Relaxed structures: SrBiO3

In SrBiO3, a fraction x of the Sr atoms was replaced by Ca. Every composition used one cell of 10 atoms with 2 of these sites, and the atoms and the lattice relaxed.

SrBiO3 (R-3), relaxed in PBEsol (VASP):
{"group": "R-3", "cell": {"a": 6.096, "c": 14.58}, "sites": [["Bi", "3a", 0, 0, 0], ["Bi", "3b", 0, 0, 0.5], ["O", "18f", 0.0259, 0.4177, 0.7525], ["Sr", "6c", 0, 0, 0.2358]]}

SrBiO3 (R-3), relaxed in r2SCAN (VASP):
{"group": "R-3", "cell": {"a": 6.116, "c": 14.587}, "sites": [["Bi", "3a", 0, 0, 0], ["Bi", "3b", 0, 0, 0.5], ["O", "18f", 0.0254, 0.4199, 0.7514], ["Sr", "6c", 0, 0, 0.2383]]}

SrBiO3 (R-3), relaxed in PBEsol+D3 (SIESTA):
{"group": "R-3", "cell": {"a": 6.137, "c": 14.64}, "sites": [["Bi", "3a", 0, 0, 0], ["Bi", "3b", 0, 0, 0.5], ["O", "18f", 0.0288, 0.4138, 0.7552], ["Sr", "6c", 0, 0, 0.2309]]}

SrCaBi2O6 (R3), unstable to distortion according to a learned potential, relaxed in PBEsol (VASP):
{"group": "R3", "cell": {"a": 6.015, "c": 14.655}, "sites": [["Bi", "3a", 0, 0, 0.5003], ["Bi", "3a", 0, 0, 0.9984], ["Ca", "3a", 0, 0, 0.218], ["O", "9b", 0.0342, 0.4211, 0.7575], ["O", "9b", 0.0616, 0.7007, 0.5828], ["Sr", "3a", 0, 0, 0.7625]]}

SrCaBi2O6 (R3), unstable to distortion according to a learned potential, relaxed in r2SCAN (VASP) (doubtful: this method may have relaxed the cell to another structure than the given one):
{"group": "R3", "cell": {"a": 5.979, "c": 14.997}, "sites": [["Bi", "3a", 0, 0, 0.4948], ["Bi", "3a", 0, 0, 0.9981], ["Ca", "3a", 0, 0, 0.2161], ["O", "9b", 0.0374, 0.4208, 0.7593], ["O", "9b", 0.0517, 0.7122, 0.5955], ["Sr", "3a", 0, 0, 0.7265]]}

SrCaBi2O6 (R3), unstable to distortion according to a learned potential, relaxed in HSE06 (VASP):
{"group": "R3", "cell": {"a": 6.011, "c": 14.662}, "sites": [["Bi", "3a", 0, 0, 0.4998], ["Bi", "3a", 0, 0, 0.9986], ["Ca", "3a", 0, 0, 0.2188], ["O", "9b", 0.035, 0.424, 0.7561], ["O", "9b", 0.0656, 0.7027, 0.5845], ["Sr", "3a", 0, 0, 0.761]]}

SrCaBi2O6 (R3), unstable to distortion according to a learned potential, relaxed in PBEsol+D3 (SIESTA):
{"group": "R3", "cell": {"a": 6.05, "c": 14.772}, "sites": [["Bi", "3a", 0, 0, 0.5008], ["Bi", "3a", 0, 0, 0.9984], ["Ca", "3a", 0, 0, 0.2158], ["O", "9b", 0.0356, 0.4179, 0.7592], ["O", "9b", 0.0595, 0.6944, 0.5792], ["Sr", "3a", 0, 0, 0.7697]]}

CaBiO3 (R-3), relaxed in PBEsol (VASP):
{"group": "R-3", "cell": {"a": 5.931, "c": 14.79}, "sites": [["Bi", "3a", 0, 0, 0], ["Bi", "3b", 0, 0, 0.5], ["Ca", "6c", 0, 0, 0.2167], ["O", "18f", 0.0289, 0.7325, 0.0891]]}

CaBiO3 (R-3), relaxed in HSE06 (VASP):
{"group": "R-3", "cell": {"a": 5.933, "c": 14.726}, "sites": [["Bi", "3a", 0, 0, 0], ["Bi", "3b", 0, 0, 0.5], ["Ca", "6c", 0, 0, 0.2181], ["O", "18f", 0.031, 0.2953, 0.0875]]}

CaBiO3 (R-3), relaxed in PBEsol+D3 (SIESTA):
{"group": "R-3", "cell": {"a": 5.961, "c": 14.902}, "sites": [["Bi", "3a", 0, 0, 0], ["Bi", "3b", 0, 0, 0.5], ["Ca", "6c", 0, 0, 0.2147], ["O", "18f", 0.0247, 0.2951, 0.0912]]}
